Relaxed crystal structures

LaCoNiP2 (I-4m2), relaxed in r2SCAN:
{"group": "I-4m2", "cell": {"a": 3.809, "c": 11.115}, "sites": [["La", "2a", 0, 0, 0], ["Ni", "2c", 0, 0.5, 0.25], ["Co", "2d", 0, 0.5, 0.75], ["P", "4e", 0, 0, 0.3554]]}

LaNiRuP2 (I-4m2), relaxed in r2SCAN:
{"group": "I-4m2", "cell": {"a": 3.82, "c": 11.727}, "sites": [["La", "2a", 0, 0, 0], ["Ni", "2c", 0, 0.5, 0.25], ["Ru", "2d", 0, 0.5, 0.75], ["P", "4e", 0, 0, 0.3576]]}

LaNiPdP2 (I-4m2), no spin, relaxed in r2SCAN:
{"group": "I-4m2", "cell": {"a": 4.123, "c": 9.727}, "sites": [["La", "2a", 0, 0, 0], ["Ni", "2c", 0, 0.5, 0.25], ["Pd", "2d", 0, 0.5, 0.75], ["P", "4e", 0, 0, 0.3792]]}

LaEuNi4P4 (P4/mmm), relaxed in r2SCAN:
{"group": "P4/mmm", "cell": {"a": 3.913, "c": 10.007}, "sites": [["La", "1a", 0, 0, 0], ["Eu", "1d", 0.5, 0.5, 0.5], ["Ni", "4i", 0, 0.5, 0.2627], ["P", "2h", 0.5, 0.5, 0.1517], ["P", "2g", 0, 0, 0.3786]]}

SrLaNi4P4 (P4/mmm), no spin, relaxed in r2SCAN:
{"group": "P4/mmm", "cell": {"a": 3.881, "c": 10.905}, "sites": [["La", "1a", 0, 0, 0], ["Sr", "1d", 0.5, 0.5, 0.5], ["Ni", "4i", 0, 0.5, 0.2453], ["P", "2h", 0.5, 0.5, 0.1417], ["P", "2g", 0, 0, 0.3456]]}

LaCeNi4As4 (P4/mmm), relaxed in r2SCAN:
{"group": "P4/mmm", "cell": {"a": 4.099, "c": 10.109}, "sites": [["La", "1a", 0, 0, 0], ["Ce", "1d", 0.5, 0.5, 0.5], ["Ni", "4i", 0, 0.5, 0.2581], ["As", "2h", 0.5, 0.5, 0.1421], ["As", "2g", 0, 0, 0.3706]]}
